Relaxed surfaces of La6NbO12 (R-3)

Miller indices refer to the conventional cell with roughly a = 10.4 Å, c = 10.0 Å. A slab's termination, or an adsorbate's site, needn't be the most stable one. Unless it was free, the lattice is the bulk crystal's, which may come from another functional.

A (21-31) slab with H added as an adsorbate (1 H, 18 La, 3 Nb and 36 O atoms, net moment 1.5 μB), relaxed in RPBE with the first 37 atoms held:
58
Lattice="6.9019 0 0 -3.0434 14.1744 0 0 0 24.6054" pbc="T T F"
O 3.679 2.086 6.824
O 0.233 0.2 6.903
O 0.479 12.076 6.936
O 0.174 4.018 7.19
O 4.303 9.915 7.345
La 4.739 0.028 7.436
O -0.093 8.547 7.604
La 1.805 10.216 7.691
La 1.5 2.098 7.755
La -1.74 12.453 7.798
La 1.07 6.093 7.885
La 4.887 3.804 7.96
O 5.332 6.342 7.953
Nb 4.967 8.255 8.138
O 2.871 7.836 8.302
O 2.786 12.315 8.528
O 2.671 4.269 8.551
O 2.592 0.139 8.755
O 5.54 1.641 9.151
O 5.072 8.479 10.007
O 1.451 10.186 9.98
O 1.089 6.114 10.15
O -1.744 12.14 10.228
O 0.948 2.428 10.498
O 5.251 4.045 10.487
La 2.432 8.097 10.768
La 2.835 12.125 10.847
La 2.67 4.168 11.001
La 2.203 0.142 11.104
Nb 5.887 2.155 11.053
La -1.005 6.36 11.258
La -0.602 10.387 11.337
O 6.524 0.265 11.619
O 3.925 1.882 11.608
O 3.574 6.344 11.877
O 0.74 12.371 11.956
O 0.379 8.299 12.125
O 3.668 9.999 12.086
O 6.217 2.675 12.973
O 2.391 4.17 13.379
O 2.231 0.062 13.534
O -0.961 6.101 13.577
O -1.045 10.645 13.816
Nb 3.783 10.23 13.95
La -0.01 0.516 14.135
O 3.402 12.141 14.102
La 0.783 12.394 14.223
La 3.386 2.083 14.254
La 3.585 6.133 14.282
La 0.059 8.238 14.41
O 1.947 9.925 14.505
La 0.314 4.295 14.605
O 4.438 8.531 14.721
O 4.718 0.272 14.961
O 1.429 6.428 15.132
O 1.249 2.226 15.252
O 4.677 4.132 15.563
H 4.538 4.04 16.519

A (21-31) slab (18 La, 3 Nb and 36 O atoms, net moment 2.8 μB), relaxed in RPBE with the first 37 atoms held:
57
Lattice="6.9019 0 0 -3.0434 14.1744 0 0 0 24.6054" pbc="T T F"
O 3.679 2.086 6.824
O 0.233 0.2 6.903
O 0.479 12.076 6.936
O 0.174 4.018 7.19
O 4.303 9.915 7.345
La 4.739 0.028 7.436
O -0.093 8.547 7.604
La 1.805 10.216 7.691
La 1.5 2.098 7.755
La -1.74 12.453 7.798
La 1.07 6.093 7.885
La 4.887 3.804 7.96
O 5.332 6.342 7.953
Nb 4.967 8.255 8.138
O 2.871 7.836 8.302
O 2.786 12.315 8.528
O 2.671 4.269 8.551
O 2.592 0.139 8.755
O 5.54 1.641 9.151
O 5.072 8.479 10.007
O 1.451 10.186 9.98
O 1.089 6.114 10.15
O -1.744 12.14 10.228
O 0.948 2.428 10.498
O 5.251 4.045 10.487
La 2.432 8.097 10.768
La 2.835 12.125 10.847
La 2.67 4.168 11.001
La 2.203 0.142 11.104
Nb 5.887 2.155 11.053
La -1.005 6.36 11.258
La -0.602 10.387 11.337
O 6.524 0.265 11.619
O 3.925 1.882 11.608
O 3.574 6.344 11.877
O 0.74 12.371 11.956
O 0.379 8.299 12.125
O 3.66 10.009 12.097
O 6.238 2.672 12.954
O 2.283 4.171 13.351
O 2.198 0.04 13.555
O -0.959 6.169 13.576
O -1.033 10.642 13.802
Nb 3.761 10.229 13.967
La -0.015 0.509 14.147
O 3.407 12.139 14.16
La 0.753 12.396 14.22
La 3.57 6.036 14.308
La 3.371 2.211 14.355
La 0.018 8.27 14.414
O 1.921 9.936 14.494
La 0.134 4.285 14.671
O 4.426 8.567 14.759
O 4.699 0.292 14.911
O 4.641 4.111 15.204
O 1.35 6.408 15.17
O 1.194 2.226 15.284

A (21-31) slab with O added as an adsorbate (18 La, 3 Nb and 37 O atoms, net moment 2.7 μB), relaxed in RPBE with the first 37 atoms held:
58
Lattice="6.9019 0 0 -3.0434 14.1744 0 0 0 24.6054" pbc="T T F"
O 3.679 2.086 6.824
O 0.233 0.2 6.903
O 0.479 12.076 6.936
O 0.174 4.018 7.19
O 4.303 9.915 7.345
La 4.739 0.028 7.436
O -0.093 8.547 7.604
La 1.805 10.216 7.691
La 1.5 2.098 7.755
La -1.74 12.453 7.798
La 1.07 6.093 7.885
La 4.887 3.804 7.96
O 5.332 6.342 7.953
Nb 4.967 8.255 8.138
O 2.871 7.836 8.302
O 2.786 12.315 8.528
O 2.671 4.269 8.551
O 2.592 0.139 8.755
O 5.54 1.641 9.151
O 5.072 8.479 10.007
O 1.451 10.186 9.98
O 1.089 6.114 10.15
O -1.744 12.14 10.228
O 0.948 2.428 10.498
O 5.251 4.045 10.487
La 2.432 8.097 10.768
La 2.835 12.125 10.847
La 2.67 4.168 11.001
La 2.203 0.142 11.104
Nb 5.887 2.155 11.053
La -1.005 6.36 11.258
La -0.602 10.387 11.337
O 6.524 0.265 11.619
O 3.925 1.882 11.608
O 3.574 6.344 11.877
O 0.74 12.371 11.956
O 0.379 8.299 12.125
O 3.609 10.009 12.109
O 6.231 2.632 12.971
O 2.241 4.267 13.418
O 2.199 0.005 13.533
O -0.897 6.184 13.646
O -1.048 10.575 13.786
Nb 3.674 10.211 13.979
La -0.031 0.436 14.139
O 3.404 12.101 14.21
La 0.698 12.461 14.224
La 3.35 2.163 14.344
La 3.73 5.962 14.279
La -0.136 8.443 14.392
O 1.862 9.895 14.498
La 0.059 4.074 14.635
O 4.366 8.539 14.766
O 4.675 0.294 14.939
O 4.636 4.081 15.169
O 1.165 2.152 15.271
O 1.428 6.412 15.836
O 0.777 7.15 16.698

A (21-31) slab with O added as an adsorbate (18 La, 3 Nb and 37 O atoms, net moment 2.8 μB), relaxed in RPBE with the first 37 atoms held:
58
Lattice="6.9019 0 0 -3.0434 14.1744 0 0 0 24.6054" pbc="T T F"
O 3.679 2.086 6.824
O 0.233 0.2 6.903
O 0.479 12.076 6.936
O 0.174 4.018 7.19
O 4.303 9.915 7.345
La 4.739 0.028 7.436
O -0.093 8.547 7.604
La 1.805 10.216 7.691
La 1.5 2.098 7.755
La -1.74 12.453 7.798
La 1.07 6.093 7.885
La 4.887 3.804 7.96
O 5.332 6.342 7.953
Nb 4.967 8.255 8.138
O 2.871 7.836 8.302
O 2.786 12.315 8.528
O 2.671 4.269 8.551
O 2.592 0.139 8.755
O 5.54 1.641 9.151
O 5.072 8.479 10.007
O 1.451 10.186 9.98
O 1.089 6.114 10.15
O -1.744 12.14 10.228
O 0.948 2.428 10.498
O 5.251 4.045 10.487
La 2.432 8.097 10.768
La 2.835 12.125 10.847
La 2.67 4.168 11.001
La 2.203 0.142 11.104
Nb 5.887 2.155 11.053
La -1.005 6.36 11.258
La -0.602 10.387 11.337
O 6.524 0.265 11.619
O 3.925 1.882 11.608
O 3.574 6.344 11.877
O 0.74 12.371 11.956
O 0.379 8.299 12.125
O 3.698 9.986 12.181
O 6.266 2.721 12.938
O 2.314 4.144 13.35
O 2.134 0.04 13.557
O -0.909 6.158 13.559
O -1.03 10.589 13.836
Nb 3.88 10.022 14.078
La -0.036 0.745 14.179
O 3.569 12.318 14.179
La 0.526 12.524 14.235
La 3.616 5.95 14.302
La 3.382 2.221 14.378
La 0.152 8.18 14.406
O 2.049 10.038 14.571
La 0.191 4.36 14.699
O 4.456 8.373 14.723
O 4.691 0.258 14.905
O 4.693 4.059 15.216
O 1.426 6.433 15.177
O 1.234 2.297 15.337
O 4.019 11.815 15.367

A (21-31) slab with O added as an adsorbate (18 La, 3 Nb and 37 O atoms, net moment 2.7 μB), relaxed in RPBE with the first 37 atoms held:
58
Lattice="6.9019 0 0 -3.0434 14.1744 0 0 0 24.6054" pbc="T T F"
O 3.679 2.086 6.824
O 0.233 0.2 6.903
O 0.479 12.076 6.936
O 0.174 4.018 7.19
O 4.303 9.915 7.345
La 4.739 0.028 7.436
O -0.093 8.547 7.604
La 1.805 10.216 7.691
La 1.5 2.098 7.755
La -1.74 12.453 7.798
La 1.07 6.093 7.885
La 4.887 3.804 7.96
O 5.332 6.342 7.953
Nb 4.967 8.255 8.138
O 2.871 7.836 8.302
O 2.786 12.315 8.528
O 2.671 4.269 8.551
O 2.592 0.139 8.755
O 5.54 1.641 9.151
O 5.072 8.479 10.007
O 1.451 10.186 9.98
O 1.089 6.114 10.15
O -1.744 12.14 10.228
O 0.948 2.428 10.498
O 5.251 4.045 10.487
La 2.432 8.097 10.768
La 2.835 12.125 10.847
La 2.67 4.168 11.001
La 2.203 0.142 11.104
Nb 5.887 2.155 11.053
La -1.005 6.36 11.258
La -0.602 10.387 11.337
O 6.524 0.265 11.619
O 3.925 1.882 11.608
O 3.574 6.344 11.877
O 0.74 12.371 11.956
O 0.379 8.299 12.125
O 3.662 10.038 12.126
O 6.201 2.596 13.009
O 2.268 4.169 13.351
O 2.284 0.079 13.613
O -0.986 6.184 13.574
O -1.038 10.72 13.801
Nb 3.738 10.272 13.992
La 0.134 0.53 14.111
La 0.7 12.238 14.22
O 3.339 12.205 14.203
La 3.337 2.377 14.308
La 3.539 6.073 14.319
La 0.028 8.21 14.42
O 1.88 9.974 14.458
La 0.075 4.304 14.675
O 4.401 8.642 14.78
O 1.201 2.24 15.246
O 4.586 4.148 15.197
O 1.331 6.42 15.167
O 4.727 0.342 15.671
O 1.083 13.694 16.506

A (21-31) slab with CO added as an adsorbate (1 C, 18 La, 3 Nb and 37 O atoms, net moment 0.9 μB), relaxed in RPBE with the first 37 atoms held:
59
Lattice="6.9019 0 0 -3.0434 14.1744 0 0 0 24.6054" pbc="T T F"
O 3.679 2.086 6.824
O 0.233 0.2 6.903
O 0.479 12.076 6.936
O 0.174 4.018 7.19
O 4.303 9.915 7.345
La 4.739 0.028 7.436
O -0.093 8.547 7.604
La 1.805 10.216 7.691
La 1.5 2.098 7.755
La -1.74 12.453 7.798
La 1.07 6.093 7.885
La 4.887 3.804 7.96
O 5.332 6.342 7.953
Nb 4.967 8.255 8.138
O 2.871 7.836 8.302
O 2.786 12.315 8.528
O 2.671 4.269 8.551
O 2.592 0.139 8.755
O 5.54 1.641 9.151
O 5.072 8.479 10.007
O 1.451 10.186 9.98
O 1.089 6.114 10.15
O -1.744 12.14 10.228
O 0.948 2.428 10.498
O 5.251 4.045 10.487
La 2.432 8.097 10.768
La 2.835 12.125 10.847
La 2.67 4.168 11.001
La 2.203 0.142 11.104
Nb 5.887 2.155 11.053
La -1.005 6.36 11.258
La -0.602 10.387 11.337
O 6.524 0.265 11.619
O 3.925 1.882 11.608
O 3.574 6.344 11.877
O 0.74 12.371 11.956
O 0.379 8.299 12.125
O 3.684 9.917 12.099
O 6.163 2.546 13.101
O 2.274 4.049 13.462
O -0.939 6.153 13.562
O 2.294 0.222 13.679
O 3.314 12.18 13.83
Nb 3.795 10.186 13.94
O -1.1 10.722 13.884
La 0.009 0.27 13.986
La 3.855 2.23 14.07
La 0.804 12.44 14.23
La 3.558 6.019 14.322
La 0.082 8.281 14.417
La 0.107 4.488 14.62
O 1.967 9.999 14.589
O 4.437 8.516 14.686
O 4.864 0.294 15.013
O 1.35 6.44 15.186
O 4.728 4.166 15.25
O 2.083 2.917 16.995
C 2.859 3.33 17.783
O 3.598 3.722 18.599

A (21-31) slab with CO added as an adsorbate (1 C, 18 La, 3 Nb and 37 O atoms, net moment 0.9 μB), relaxed in RPBE with the first 37 atoms held:
59
Lattice="6.9019 0 0 -3.0434 14.1744 0 0 0 24.6054" pbc="T T F"
O 3.679 2.086 6.824
O 0.233 0.2 6.903
O 0.479 12.076 6.936
O 0.174 4.018 7.19
O 4.303 9.915 7.345
La 4.739 0.028 7.436
O -0.093 8.547 7.604
La 1.805 10.216 7.691
La 1.5 2.098 7.755
La -1.74 12.453 7.798
La 1.07 6.093 7.885
La 4.887 3.804 7.96
O 5.332 6.342 7.953
Nb 4.967 8.255 8.138
O 2.871 7.836 8.302
O 2.786 12.315 8.528
O 2.671 4.269 8.551
O 2.592 0.139 8.755
O 5.54 1.641 9.151
O 5.072 8.479 10.007
O 1.451 10.186 9.98
O 1.089 6.114 10.15
O -1.744 12.14 10.228
O 0.948 2.428 10.498
O 5.251 4.045 10.487
La 2.432 8.097 10.768
La 2.835 12.125 10.847
La 2.67 4.168 11.001
La 2.203 0.142 11.104
Nb 5.887 2.155 11.053
La -1.005 6.36 11.258
La -0.602 10.387 11.337
O 6.524 0.265 11.619
O 3.925 1.882 11.608
O 3.574 6.344 11.877
O 0.74 12.371 11.956
O 0.379 8.299 12.125
O 3.875 10.241 12.469
O 6.243 2.666 13.01
O 2.304 4.172 13.355
O 2.205 0.03 13.537
O -0.946 6.165 13.584
La 0.083 0.741 14.208
La 3.48 2.286 14.299
La 3.578 5.896 14.316
Nb 3.577 9.986 14.297
La 0.641 12.725 14.353
La 0.099 7.99 14.485
O 1.749 9.969 14.483
La 0.149 4.269 14.701
O 4.288 8.39 14.829
O 4.798 0.315 14.921
O -1.352 10.914 14.867
O 4.662 4.09 15.223
O 1.373 6.42 15.241
O 1.273 2.302 15.293
O 3.593 11.751 15.486
C -1.983 11.866 15.568
O -1.383 12.781 16.159

A (21-31) slab with CO added as an adsorbate (1 C, 18 La, 3 Nb and 37 O atoms, net moment 0.9 μB), relaxed in RPBE with the first 37 atoms held:
59
Lattice="6.9019 0 0 -3.0434 14.1744 0 0 0 24.6054" pbc="T T F"
O 3.679 2.086 6.824
O 0.233 0.2 6.903
O 0.479 12.076 6.936
O 0.174 4.018 7.19
O 4.303 9.915 7.345
La 4.739 0.028 7.436
O -0.093 8.547 7.604
La 1.805 10.216 7.691
La 1.5 2.098 7.755
La -1.74 12.453 7.798
La 1.07 6.093 7.885
La 4.887 3.804 7.96
O 5.332 6.342 7.953
Nb 4.967 8.255 8.138
O 2.871 7.836 8.302
O 2.786 12.315 8.528
O 2.671 4.269 8.551
O 2.592 0.139 8.755
O 5.54 1.641 9.151
O 5.072 8.479 10.007
O 1.451 10.186 9.98
O 1.089 6.114 10.15
O -1.744 12.14 10.228
O 0.948 2.428 10.498
O 5.251 4.045 10.487
La 2.432 8.097 10.768
La 2.835 12.125 10.847
La 2.67 4.168 11.001
La 2.203 0.142 11.104
Nb 5.887 2.155 11.053
La -1.005 6.36 11.258
La -0.602 10.387 11.337
O 6.524 0.265 11.619
O 3.925 1.882 11.608
O 3.574 6.344 11.877
O 0.74 12.371 11.956
O 0.379 8.299 12.125
O 3.658 10.081 12.162
O 6.194 2.627 13.028
O 2.446 4.225 13.408
O -0.966 6.118 13.63
O 2.362 0.004 13.671
O -1.031 10.721 13.822
Nb 3.72 10.295 14.022
La 3.439 2.2 14.086
La 0.125 0.625 14.17
La 0.654 12.215 14.184
La 3.612 6.165 14.287
O 3.3 12.213 14.32
La 0.054 8.207 14.411
O 1.868 9.958 14.451
La 0.396 4.361 14.692
O 4.394 8.632 14.756
O 1.368 2.219 15.063
O 1.468 6.487 15.099
O 4.56 3.937 15.559
O 5.101 1.763 15.914
C 5.311 3.04 16.226
O -0.658 3.438 16.967
